Relaxed structures from a DFT study of an O vacancy holding one H in amorphous Ga-Zn oxide (Ga:Zn = 2:1)

They can include metastable forms and reference structures, such as a clean host or a free molecule. Learned potentials proposed many of the starting structures, and made any amorphous part.

A periodic cell (Ga48HO95Zn24, charge +1), relaxed in r2SCAN:
168
Lattice="12.9038 0 0 0 12.9038 0 0 0 12.9038" pbc="T T T"
O 6.673 6.269 0.035
Ga 5.659 2.707 0.129
Zn 2.547 11.946 0.089
O 9.059 0.24 0.245
O 10.982 2.698 0.157
Zn 2.629 4.747 0.228
Ga 9.161 3.25 0.322
O 9.401 5.086 0.275
Ga 12.171 10.81 0.268
O 5.842 0.74 0.441
O 0.98 3.562 0.46
Ga 4.766 9.338 0.511
O 4.285 11.082 0.639
O 3.804 3.11 0.708
O 9.129 10.374 1.128
O 11.559 12.441 1.099
O 1.841 0.682 1.164
O 11.977 6.017 1.24
O 11.677 9.318 1.249
O 6.421 8.956 1.288
Ga 9.743 12.035 1.544
Ga 7.025 7.175 1.647
O 8.855 7.3 1.638
Ga 1.905 7.669 1.554
Ga 5.236 12.3 1.63
O 2.075 5.857 1.727
O 3.655 8.372 1.657
Ga 10.191 6.05 1.814
O 6.018 3.208 1.939
Zn 0.441 4.76 2.009
Zn 12.863 0.667 2.057
O 8.939 2.59 2.073
Ga 7.666 10.035 2.078
O 6.823 11.699 2.386
Ga 4.236 3.406 2.483
Zn 10.657 3.014 2.676
Ga 2.561 0.602 2.885
O 12.334 2.336 2.949
O 0.965 8.423 2.955
Ga 12.121 9.042 2.966
Ga 7.445 2.944 3.09
O 5.968 6.961 3.104
O 4.082 12.493 3.076
O 10.316 4.87 3.214
Ga 4.543 8.099 3.31
O 9.388 12.313 3.316
O 3.206 2.237 3.484
O 0.993 12.804 3.509
O 4.151 4.73 3.669
O 10.986 7.726 3.668
O 8.078 9.389 3.788
Ga 7.649 12.644 3.81
O 7.597 4.521 3.976
O 0.612 4.744 3.956
O 11.909 10.584 4.008
O 7.01 1.42 4.077
O 5.037 9.74 4.056
Zn 5.862 5.362 4.306
Zn 2.454 5.55 4.29
O 3.206 7.404 4.337
Ga 0.11 3.049 4.513
Ga 9.457 8.268 4.58
Zn 3.712 11.174 4.573
Zn 12.211 6.339 4.682
O 1.849 10.472 4.656
Ga 0.393 11.598 4.746
Ga 9.27 5.104 4.793
Ga 1.78 8.611 4.821
Zn 10.229 11.168 4.754
Ga 6.659 9.911 4.921
O 8.521 6.798 5.047
O 1.34 1.931 5.316
Ga 3.025 2.631 5.327
O 7.088 11.668 5.298
O 0.79 7.193 5.462
Zn 6.045 1.587 5.805
O 10.918 5.542 5.798
O 9.844 9.475 5.936
O 12.039 2.819 6.061
O 9.21 3.688 6.145
O 2.905 4.321 6.063
O 5.287 6.196 6.079
O 9.59 12.349 6.102
O 4.164 1.525 6.206
O 6.228 3.45 6.242
O 12.536 12.55 6.169
Zn 7.082 6.934 6.303
O 6.619 8.833 6.39
Zn 3.754 7.244 6.504
O 2.789 8.885 6.504
O 3.825 11.72 6.478
Ga 0.268 1.336 6.804
Ga 10.93 4.047 6.854
H 6.982 0.81 6.971
Zn 4.874 4.516 7.012
Ga 7.931 12.361 6.988
Ga 7.714 3.84 7.186
O 12.61 9.089 7.298
Zn 0.767 7.464 7.433
Ga 10.829 12.651 7.419
Ga 3.412 0.382 7.474
Ga 10.835 9.412 7.471
Ga 3.247 10.293 7.503
O 7.581 5.645 7.684
Ga 2.359 4.808 7.83
O 2.468 6.587 7.812
O 1.765 1.244 7.94
O 11.739 1.201 8.112
Ga 6.38 9.451 8.07
O 7.021 11.177 8.166
O 9.073 0.16 8.437
O 11.207 11.09 8.373
O 0.878 4.054 8.531
Zn 0.294 10.462 8.536
O 2.009 11.216 8.498
O 3.916 4.137 8.64
O 4.607 9.47 8.628
O 10.966 4.23 8.694
O 7.876 3.07 8.824
O 12.578 6.731 8.97
O 4.196 0.175 9.105
O 10.245 8.539 9.056
O 7.27 8.199 9.166
Ga 7.18 6.278 9.325
Ga 8.423 1.474 9.511
Zn 1.551 2.42 9.489
Ga 12.5 4.99 9.462
Zn 9.339 4.103 9.778
Ga 11.435 1.601 9.86
Ga 11.801 8.042 9.989
Ga 7.172 11.565 10.017
O 5.628 5.857 10.136
Zn 2.759 12.012 10.077
Ga 8.743 8.851 10.15
O 0.254 9.286 10.166
O 8.727 10.657 10.3
Zn 10.543 11.367 10.283
O 8.532 5.691 10.45
O 9.801 2.291 10.48
Ga 4.208 4.192 10.473
Ga 4.568 9.658 10.492
O 7.343 0.417 10.627
Zn 4.238 1.393 10.563
O 12.789 2.539 10.639
O 11.434 0.067 10.838
O 2.749 2.953 10.866
O 2.907 10.175 11.023
O 5.863 10.795 10.956
O 5.343 2.86 11.204
O 12.537 5.142 11.365
O 2.863 0.305 11.57
Ga 1.352 9.372 11.61
O 11.219 7.571 11.663
O 3.769 5.451 11.816
Ga 5.223 6.559 11.774
O 8.61 8.139 11.828
O 4.776 8.346 11.839
O 11.038 10.403 11.842
Ga 12.478 3.476 12.194
Ga 8.459 6.34 12.174
Ga 7.487 0.768 12.445
Zn 10.814 0.796 12.448
O 7.607 2.637 12.502
Ga 12.519 6.676 12.507
Zn 2.332 1.995 12.625
O 1.175 7.788 12.687
Zn 10.081 9.01 12.858
O 1.053 10.719 12.868

A periodic cell (Ga48HO95Zn24, charge +1), relaxed in HSE06:
168
Lattice="12.9038 0 0 0 12.9038 0 0 0 12.9038" pbc="T T T"
O 6.67 6.283 0.025
Ga 5.657 2.693 0.134
O 10.973 2.7 0.136
Zn 2.54 11.947 0.096
Zn 2.635 4.746 0.226
O 9.056 0.243 0.256
Ga 9.158 3.238 0.326
O 9.382 5.074 0.264
Ga 12.172 10.814 0.275
O 5.847 0.73 0.441
O 0.972 3.563 0.447
Ga 4.768 9.34 0.511
O 4.29 11.081 0.636
O 3.804 3.107 0.714
O 9.119 10.381 1.134
O 11.557 12.442 1.105
O 1.839 0.68 1.179
O 11.959 6.007 1.221
O 6.423 8.965 1.286
O 11.671 9.342 1.266
Ga 9.743 12.033 1.545
Ga 7.025 7.186 1.632
O 8.852 7.282 1.632
Ga 1.903 7.681 1.551
Ga 5.238 12.294 1.63
O 2.067 5.871 1.704
O 3.651 8.385 1.657
Ga 10.173 6.022 1.785
O 6.011 3.184 1.945
Zn 0.442 4.776 1.998
Zn 12.863 0.664 2.08
O 8.93 2.596 2.077
Ga 7.663 10.041 2.088
O 6.818 11.698 2.396
Ga 4.235 3.387 2.487
Zn 10.636 3.011 2.711
Ga 2.566 0.598 2.889
O 12.309 2.326 2.973
O 0.963 8.428 2.951
Ga 12.125 9.056 2.974
Ga 7.438 2.939 3.097
O 5.958 6.965 3.076
O 4.079 12.484 3.068
O 10.294 4.873 3.204
Ga 4.54 8.102 3.304
O 9.379 12.308 3.314
O 3.22 2.223 3.499
O 1.004 12.81 3.526
O 4.144 4.724 3.65
O 10.995 7.754 3.692
O 8.076 9.387 3.791
Ga 7.647 12.639 3.816
O 0.614 4.739 3.945
O 7.586 4.51 3.987
O 11.915 10.597 4.013
O 7.015 1.414 4.082
O 5.043 9.731 4.064
Zn 5.851 5.375 4.28
Zn 2.458 5.544 4.28
O 3.203 7.404 4.325
Ga 0.106 3.056 4.516
Ga 9.459 8.272 4.589
Zn 3.712 11.165 4.576
Zn 12.209 6.361 4.685
O 1.845 10.47 4.656
Ga 9.262 5.112 4.788
Ga 1.788 8.612 4.82
Zn 10.233 11.177 4.757
Ga 0.399 11.601 4.751
Ga 6.663 9.907 4.927
O 8.523 6.802 5.05
O 1.334 1.946 5.32
Ga 3.022 2.623 5.337
O 7.097 11.661 5.302
O 0.79 7.207 5.462
Zn 6.039 1.576 5.809
O 10.918 5.535 5.778
O 9.851 9.477 5.94
O 12.042 2.828 6.066
O 9.209 3.704 6.144
O 2.915 4.314 6.068
O 5.294 6.196 6.062
O 9.593 12.353 6.107
O 4.157 1.518 6.212
O 12.542 12.552 6.171
O 6.229 3.427 6.265
Zn 7.085 6.936 6.311
O 6.625 8.838 6.398
Zn 3.758 7.244 6.496
O 2.817 8.896 6.485
O 3.818 11.722 6.482
Ga 0.265 1.335 6.801
Ga 10.928 4.054 6.845
H 6.988 0.798 6.985
Zn 4.881 4.517 7.001
Ga 7.939 12.354 6.992
Ga 7.715 3.835 7.185
O 12.607 9.091 7.31
Zn 0.765 7.464 7.431
Ga 10.828 12.654 7.423
Ga 3.405 0.379 7.478
Ga 10.838 9.419 7.474
Ga 3.254 10.294 7.504
O 7.564 5.636 7.687
Ga 2.373 4.816 7.832
O 2.472 6.591 7.799
O 1.759 1.243 7.935
O 11.738 1.2 8.111
Ga 6.386 9.454 8.076
O 7.035 11.172 8.173
O 9.075 0.158 8.437
O 11.208 11.093 8.37
O 0.894 4.075 8.543
Zn 0.297 10.462 8.54
O 2.017 11.206 8.5
O 3.926 4.162 8.644
O 4.615 9.473 8.63
O 10.972 4.254 8.68
O 7.889 3.06 8.813
O 12.582 6.736 8.972
O 4.185 0.179 9.106
O 10.251 8.546 9.055
O 7.281 8.196 9.16
Ga 7.183 6.278 9.325
Ga 8.428 1.469 9.509
Zn 1.542 2.43 9.486
Ga 12.503 5 9.458
Zn 9.345 4.101 9.76
Ga 11.436 1.593 9.86
Ga 11.806 8.047 9.984
Ga 7.181 11.558 10.021
O 5.634 5.869 10.137
Ga 8.749 8.845 10.147
Zn 2.768 12.007 10.08
O 0.251 9.291 10.172
O 8.729 10.647 10.302
Zn 10.547 11.361 10.285
O 8.528 5.684 10.444
O 9.806 2.29 10.462
Ga 4.21 4.186 10.475
Ga 4.568 9.652 10.491
O 7.361 0.406 10.631
Zn 4.224 1.393 10.569
O 12.782 2.538 10.637
O 11.427 0.069 10.84
O 2.76 2.942 10.856
O 5.869 10.781 10.941
O 2.908 10.165 11.02
O 5.339 2.859 11.216
O 12.534 5.143 11.358
O 2.85 0.304 11.577
Ga 1.35 9.374 11.609
O 11.235 7.579 11.656
O 3.774 5.447 11.809
Ga 5.218 6.562 11.767
O 8.628 8.124 11.818
O 4.775 8.347 11.842
O 11.04 10.412 11.853
Ga 12.47 3.479 12.185
Ga 8.448 6.332 12.163
Ga 7.489 0.764 12.445
Zn 10.81 0.79 12.454
O 7.605 2.626 12.513
Ga 12.519 6.676 12.501
Zn 2.327 1.993 12.631
O 1.168 7.795 12.687
Zn 10.08 9.021 12.859
O 1.048 10.719 12.861

A periodic cell (Ga48HO95Zn24, net moment 1 μB), relaxed in r2SCAN:
168
Lattice="12.9038 0 0 0 12.9038 0 0 0 12.9038" pbc="T T T"
O 6.734 6.254 0.046
Ga 5.632 2.697 0.168
O 10.943 2.765 0.225
Zn 2.548 4.635 0.194
Ga 12.2 10.908 0.172
O 9.093 0.298 0.34
Ga 9.138 3.357 0.345
O 9.438 5.182 0.3
Ga 4.796 9.311 0.435
O 5.845 0.737 0.454
O 4.366 11.073 0.533
O 0.843 3.694 0.612
O 3.794 3.052 0.766
O 1.893 0.714 1.029
O 9.158 10.388 1.128
O 11.597 12.502 1.066
O 11.727 9.443 1.224
O 11.967 6.157 1.301
O 6.414 8.937 1.313
Ga 1.912 7.703 1.54
O 3.678 8.361 1.589
Ga 9.814 12.029 1.555
Ga 5.259 12.255 1.6
Ga 7.014 7.155 1.662
O 8.832 7.366 1.701
O 2.083 5.89 1.803
Ga 10.194 6.162 1.886
Zn 0.034 0.741 1.976
O 6.006 3.206 1.974
O 8.98 2.684 2.084
Zn 0.359 4.854 2.079
Ga 7.692 10.006 2.058
O 6.864 11.688 2.337
Ga 4.222 3.324 2.539
Zn 10.732 3.064 2.649
Ga 2.599 0.547 2.742
O 1.018 8.559 2.915
Ga 12.147 9.112 2.944
O 12.353 2.299 3.042
O 4.108 12.448 3.035
Ga 7.477 2.982 3.067
O 5.939 6.916 3.106
O 10.352 4.918 3.235
Ga 4.549 8.104 3.259
O 9.443 12.294 3.324
O 1.027 12.816 3.433
O 3.199 2.146 3.536
O 10.973 7.78 3.603
O 4.144 4.688 3.68
O 8.077 9.392 3.78
Ga 7.691 12.623 3.756
Zn 2.464 5.608 3.889
O 7.086 1.416 3.983
O 7.597 4.526 4.01
O 0.644 4.732 4.009
O 5.056 9.735 3.981
O 11.973 10.621 4.047
Zn 5.834 5.328 4.347
O 3.18 7.429 4.284
Ga 0.213 3 4.574
Ga 9.452 8.288 4.561
Zn 3.787 11.173 4.566
Zn 12.183 6.335 4.678
Ga 9.281 5.109 4.809
Ga 1.768 8.684 4.802
O 1.908 10.573 4.772
Zn 10.277 11.169 4.77
Ga 0.433 11.7 4.766
Ga 6.647 9.911 4.903
O 8.535 6.806 5.037
O 7.107 11.667 5.236
Ga 3.097 2.384 5.429
O 0.647 7.368 5.394
O 1.364 1.827 5.474
Zn 6.21 1.658 5.696
O 10.913 5.557 5.825
O 9.838 9.49 5.926
O 4.367 1.24 6.08
O 12.123 2.886 6.126
O 5.256 6.125 6.119
O 9.615 12.354 6.104
O 9.22 3.682 6.156
O 3.029 4.032 6.216
O 12.552 12.588 6.237
O 6.23 3.471 6.273
Zn 7.055 6.891 6.262
O 6.562 8.766 6.315
Zn 3.668 7.132 6.412
O 2.721 8.798 6.509
O 4.285 11.369 6.504
H 7.192 0.877 6.779
Ga 10.935 4.054 6.88
Ga 7.942 12.34 6.932
Ga 0.23 1.375 6.966
Zn 4.838 4.443 7.112
Ga 7.726 3.874 7.201
Zn 0.694 7.464 7.38
O 12.543 9.105 7.353
Ga 10.807 12.664 7.44
Ga 4.384 0.05 7.511
Ga 10.777 9.46 7.499
Ga 3.264 10.176 7.501
O 7.628 5.68 7.679
O 2.342 6.458 7.651
Ga 2.32 4.686 7.835
Ga 6.351 9.383 7.998
O 7.132 11.032 8.016
O 11.534 1.304 8.1
O 1.43 1.265 8.388
O 11.169 11.129 8.416
O 8.947 0.142 8.482
O 2.051 11.075 8.531
O 0.797 4.099 8.604
O 4.6 9.338 8.623
Zn 0.272 10.456 8.57
O 10.915 4.252 8.719
O 5.656 0.29 8.825
O 7.827 3.118 8.847
O 3.851 4.101 8.776
O 12.471 6.785 8.956
O 10.156 8.644 9.101
O 7.251 8.217 9.162
Ga 7.206 6.309 9.324
Zn 2.453 12.799 9.273
Ga 8.324 1.503 9.525
Ga 12.42 5.065 9.487
Zn 1.441 2.603 9.743
Zn 9.296 4.12 9.813
Ga 6.987 11.758 9.784
Ga 11.34 1.647 9.876
Ga 11.712 8.095 9.994
O 5.674 5.828 10.128
Ga 8.632 8.995 10.179
O 0.222 9.265 10.174
O 8.521 10.795 10.341
Zn 10.353 11.456 10.297
Zn 4.919 0.922 10.486
O 9.706 2.315 10.52
O 8.573 5.751 10.456
Ga 4.56 9.668 10.452
Ga 4.11 4.092 10.6
O 7.313 0.495 10.748
O 11.343 0.106 10.842
O 12.642 2.568 10.751
O 5.651 11.045 10.77
O 3.104 0.328 11.116
O 2.48 3.259 11.182
O 2.964 9.969 11.238
O 5.208 2.712 11.251
O 12.482 5.194 11.389
Ga 1.306 9.338 11.614
O 11.171 7.614 11.688
Ga 5.297 6.535 11.758
O 8.584 8.225 11.842
O 5.022 8.361 11.764
O 11.005 10.463 11.797
O 3.877 5.413 11.952
Ga 8.5 6.42 12.17
Ga 12.442 3.547 12.274
Zn 2.806 11.719 12.324
Ga 7.536 0.809 12.539
Zn 10.807 0.88 12.468
Zn 2.546 1.833 12.501
Ga 12.472 6.712 12.525
O 7.574 2.696 12.567
O 1.14 7.777 12.706
O 1.06 10.834 12.709
Zn 10.108 9.07 12.841

A periodic cell (Ga48HO95Zn24, net moment 1 μB), relaxed in HSE06:
168
Lattice="12.9038 0 0 0 12.9038 0 0 0 12.9038" pbc="T T T"
O 6.73 6.266 0.037
Ga 5.628 2.674 0.176
O 10.933 2.763 0.209
Zn 2.548 4.628 0.194
Ga 12.209 10.914 0.181
O 9.088 0.297 0.346
Ga 9.132 3.334 0.343
O 9.411 5.161 0.279
O 5.848 0.72 0.45
Ga 4.805 9.304 0.438
O 4.376 11.063 0.523
O 0.826 3.712 0.602
O 3.796 3.045 0.773
O 1.873 0.742 1.061
O 9.147 10.392 1.127
O 11.596 12.505 1.07
O 11.726 9.471 1.245
O 11.94 6.148 1.283
O 6.422 8.942 1.31
Ga 1.91 7.719 1.539
O 3.675 8.375 1.592
Ga 9.815 12.024 1.55
Ga 5.257 12.244 1.597
Ga 7.016 7.161 1.651
O 8.832 7.341 1.698
O 2.073 5.907 1.789
Ga 10.165 6.109 1.84
Zn 0.028 0.744 2.005
O 6 3.176 1.982
O 8.968 2.684 2.084
Zn 0.353 4.87 2.071
Ga 7.691 10.014 2.064
O 6.857 11.686 2.345
Ga 4.221 3.307 2.545
Zn 10.705 3.05 2.687
Ga 2.599 0.548 2.753
O 1.015 8.56 2.918
Ga 12.152 9.132 2.957
O 4.098 12.434 3.018
O 12.331 2.3 3.067
Ga 7.47 2.977 3.073
O 5.93 6.918 3.079
O 10.324 4.914 3.22
Ga 4.55 8.108 3.254
O 9.437 12.284 3.314
O 1.034 12.825 3.456
O 3.224 2.128 3.557
O 10.992 7.817 3.643
O 4.133 4.684 3.661
O 8.078 9.388 3.777
Ga 7.694 12.619 3.759
Zn 2.461 5.62 3.858
O 7.102 1.412 3.994
O 7.585 4.519 4.014
O 0.643 4.735 3.996
O 5.068 9.727 3.985
O 11.981 10.638 4.057
Zn 5.819 5.338 4.325
O 3.184 7.435 4.274
Ga 0.207 3.017 4.581
Ga 9.456 8.294 4.571
Zn 3.789 11.162 4.565
Zn 12.176 6.379 4.685
Ga 9.272 5.119 4.8
Ga 1.778 8.685 4.807
O 1.907 10.57 4.772
Zn 10.282 11.182 4.774
Ga 0.44 11.705 4.777
Ga 6.656 9.906 4.905
O 8.536 6.813 5.034
O 7.123 11.657 5.235
Ga 3.095 2.379 5.446
O 0.668 7.369 5.404
O 1.359 1.854 5.479
Zn 6.21 1.653 5.697
O 10.911 5.557 5.802
O 9.839 9.498 5.932
O 4.366 1.24 6.095
O 12.124 2.9 6.133
O 5.265 6.124 6.105
O 9.619 12.367 6.104
O 9.221 3.702 6.151
O 3.042 4.02 6.24
O 12.558 12.597 6.24
O 6.238 3.455 6.292
Zn 7.059 6.896 6.269
O 6.574 8.775 6.322
Zn 3.674 7.131 6.41
O 2.748 8.807 6.498
O 4.289 11.371 6.505
H 7.161 0.851 6.811
Ga 10.933 4.069 6.868
Ga 7.95 12.334 6.934
Ga 0.226 1.381 6.965
Zn 4.848 4.442 7.109
Ga 7.732 3.875 7.199
Zn 0.701 7.461 7.386
O 12.535 9.097 7.36
Ga 10.802 12.673 7.444
Ga 4.397 0.044 7.513
Ga 10.777 9.467 7.501
Ga 3.276 10.179 7.501
O 7.623 5.677 7.681
O 2.358 6.464 7.658
Ga 2.339 4.696 7.849
Ga 6.361 9.391 8.002
O 7.138 11.037 8.022
O 11.534 1.306 8.101
O 1.418 1.276 8.388
O 11.17 11.135 8.405
O 8.959 0.15 8.47
O 2.053 11.072 8.516
O 0.814 4.127 8.619
O 4.612 9.343 8.621
Zn 0.276 10.446 8.565
O 10.92 4.278 8.702
O 5.65 0.266 8.845
O 7.842 3.107 8.833
O 3.861 4.115 8.792
O 12.475 6.79 8.961
O 10.161 8.652 9.102
O 7.267 8.223 9.154
Ga 7.215 6.319 9.32
Zn 2.426 12.799 9.266
Ga 8.333 1.498 9.52
Ga 12.42 5.073 9.485
Zn 1.421 2.617 9.743
Zn 9.301 4.119 9.791
Ga 6.988 11.752 9.792
Ga 11.339 1.645 9.874
Ga 11.713 8.099 9.988
O 5.685 5.86 10.12
Ga 8.637 8.997 10.179
O 0.219 9.267 10.174
O 8.531 10.792 10.332
Zn 10.367 11.45 10.296
O 8.571 5.747 10.448
Zn 4.895 0.927 10.48
O 9.709 2.317 10.505
Ga 4.563 9.649 10.45
Ga 4.094 4.072 10.611
O 7.338 0.484 10.745
O 11.341 0.112 10.839
O 12.627 2.577 10.75
O 5.677 10.999 10.775
O 3.092 0.318 11.119
O 2.477 3.241 11.188
O 2.959 9.952 11.212
O 5.201 2.702 11.262
O 12.471 5.2 11.385
Ga 1.302 9.332 11.608
Ga 5.292 6.53 11.749
O 11.187 7.629 11.684
O 8.599 8.214 11.833
O 4.999 8.349 11.774
O 11.013 10.478 11.811
O 3.884 5.4 11.945
Ga 8.485 6.413 12.155
Ga 12.428 3.554 12.269
Zn 2.821 11.686 12.296
Ga 7.535 0.798 12.532
Zn 10.803 0.869 12.47
Zn 2.539 1.818 12.511
Ga 12.469 6.713 12.521
O 7.566 2.68 12.576
O 1.132 7.784 12.71
O 1.063 10.826 12.698
Zn 10.114 9.081 12.84

A periodic cell (Ga48HO95Zn24, charge -1), relaxed in r2SCAN:
168
Lattice="12.9038 0 0 0 12.9038 0 0 0 12.9038" pbc="T T T"
O 6.743 6.242 0.044
Ga 5.616 2.676 0.159
O 10.928 2.772 0.23
Zn 2.53 4.6 0.174
Ga 12.234 10.929 0.178
Ga 9.128 3.374 0.35
O 9.445 5.199 0.303
O 9.108 0.319 0.397
Ga 4.803 9.297 0.409
O 5.86 0.741 0.51
O 4.403 11.064 0.513
O 0.81 3.714 0.623
O 3.784 3.035 0.765
O 1.865 0.762 1.062
O 9.169 10.384 1.135
O 11.615 12.513 1.073
O 11.75 9.462 1.226
O 11.966 6.187 1.313
O 6.417 8.93 1.31
Ga 1.919 7.705 1.54
O 3.688 8.351 1.572
Ga 9.841 12.019 1.57
Ga 5.259 12.24 1.616
Ga 7.008 7.147 1.66
O 8.822 7.376 1.721
O 2.083 5.891 1.798
Ga 10.195 6.187 1.898
Zn 0.039 0.776 1.982
O 5.993 3.224 1.967
O 8.981 2.713 2.091
Zn 0.353 4.874 2.091
Ga 7.698 9.996 2.058
O 6.873 11.675 2.338
Ga 4.211 3.311 2.542
Zn 10.733 3.076 2.659
Ga 2.593 0.54 2.751
O 1.034 8.575 2.913
Ga 12.16 9.118 2.947
O 4.097 12.432 3.038
O 12.355 2.322 3.063
Ga 7.462 2.988 3.056
O 5.933 6.913 3.105
O 10.358 4.933 3.237
Ga 4.55 8.114 3.252
O 9.458 12.284 3.336
O 1.015 12.83 3.45
O 3.196 2.137 3.555
O 10.971 7.788 3.593
O 4.139 4.689 3.667
O 8.074 9.395 3.785
Ga 7.702 12.62 3.752
O 7.081 1.411 3.948
Zn 2.472 5.619 3.874
O 7.594 4.533 4.001
O 0.655 4.746 4.021
O 5.053 9.744 3.966
O 11.987 10.617 4.058
Zn 5.825 5.32 4.346
O 3.18 7.439 4.278
Ga 0.242 3.007 4.591
Ga 9.451 8.294 4.558
Zn 3.822 11.206 4.632
Zn 12.185 6.344 4.691
Ga 9.28 5.113 4.805
Ga 1.782 8.708 4.812
O 1.922 10.598 4.792
Zn 10.302 11.175 4.793
Ga 0.436 11.715 4.784
Ga 6.635 9.915 4.902
O 8.537 6.809 5.029
O 7.084 11.674 5.224
O 0.624 7.416 5.392
O 1.363 1.821 5.516
Ga 3.116 2.329 5.461
Zn 6.221 1.643 5.682
O 10.91 5.563 5.829
O 9.85 9.482 5.928
O 4.408 1.194 6.068
O 12.125 2.907 6.124
O 9.218 3.685 6.146
O 5.247 6.116 6.12
O 9.588 12.33 6.113
O 6.225 3.473 6.244
O 3.038 3.991 6.23
Zn 7.049 6.88 6.248
O 12.515 12.588 6.234
O 6.545 8.746 6.292
Zn 3.675 7.148 6.421
O 2.731 8.811 6.513
O 4.367 11.35 6.539
H 7.354 0.948 6.657
Ga 10.926 4.057 6.884
Ga 7.901 12.34 6.927
Ga 0.163 1.369 6.978
Zn 4.835 4.427 7.111
Ga 7.716 3.867 7.184
Zn 0.689 7.469 7.383
O 12.53 9.099 7.397
Ga 10.768 9.47 7.513
Ga 3.27 10.206 7.508
Ga 10.72 12.673 7.486
Ga 4.431 0.082 7.62
O 2.327 6.44 7.616
O 7.637 5.676 7.664
Ga 2.317 4.67 7.834
Ga 6.337 9.367 7.977
O 7.199 10.965 7.991
O 11.405 1.359 8.059
O 11.154 11.137 8.432
O 8.914 0.118 8.499
O 1.204 1.196 8.49
O 0.803 4.09 8.615
O 4.594 9.279 8.608
Zn 0.271 10.478 8.583
O 2.051 11.044 8.572
O 10.895 4.266 8.719
O 5.965 0.346 8.767
O 7.793 3.122 8.832
O 3.85 4.105 8.782
O 12.478 6.761 8.963
O 7.257 8.209 9.148
O 10.153 8.635 9.106
Zn 2.574 12.874 9.09
Ga 7.219 6.307 9.311
Ga 8.216 1.483 9.516
Ga 12.415 5.037 9.504
Ga 7.017 11.775 9.741
Zn 1.395 2.568 9.77
Zn 9.269 4.096 9.811
Ga 11.284 1.67 9.851
Ga 11.719 8.082 9.982
O 5.692 5.823 10.113
Ga 8.624 8.993 10.172
O 0.219 9.259 10.184
Zn 10.342 11.473 10.315
Zn 4.925 0.846 10.373
Ga 4.579 9.639 10.426
O 8.517 10.787 10.362
O 9.639 2.298 10.506
O 8.583 5.75 10.45
Ga 4.089 4.04 10.604
O 12.551 2.661 10.711
O 5.61 11.078 10.665
O 11.336 0.136 10.83
O 7.354 0.456 10.826
O 3.147 0.334 11.145
O 5.189 2.659 11.237
O 2.444 3.251 11.195
O 3.009 9.881 11.292
O 12.48 5.222 11.406
Ga 1.31 9.334 11.613
Ga 5.308 6.51 11.743
O 11.173 7.639 11.691
O 5.092 8.348 11.744
O 8.588 8.229 11.842
O 11.016 10.505 11.818
O 3.891 5.381 11.949
Ga 8.505 6.424 12.162
Zn 2.866 11.684 12.242
Ga 12.416 3.569 12.281
Zn 10.793 0.885 12.464
Zn 2.599 1.768 12.479
Ga 12.468 6.733 12.535
Ga 7.546 0.811 12.589
O 7.563 2.705 12.586
O 1.14 7.782 12.714
O 1.089 10.847 12.686
Zn 10.122 9.092 12.826
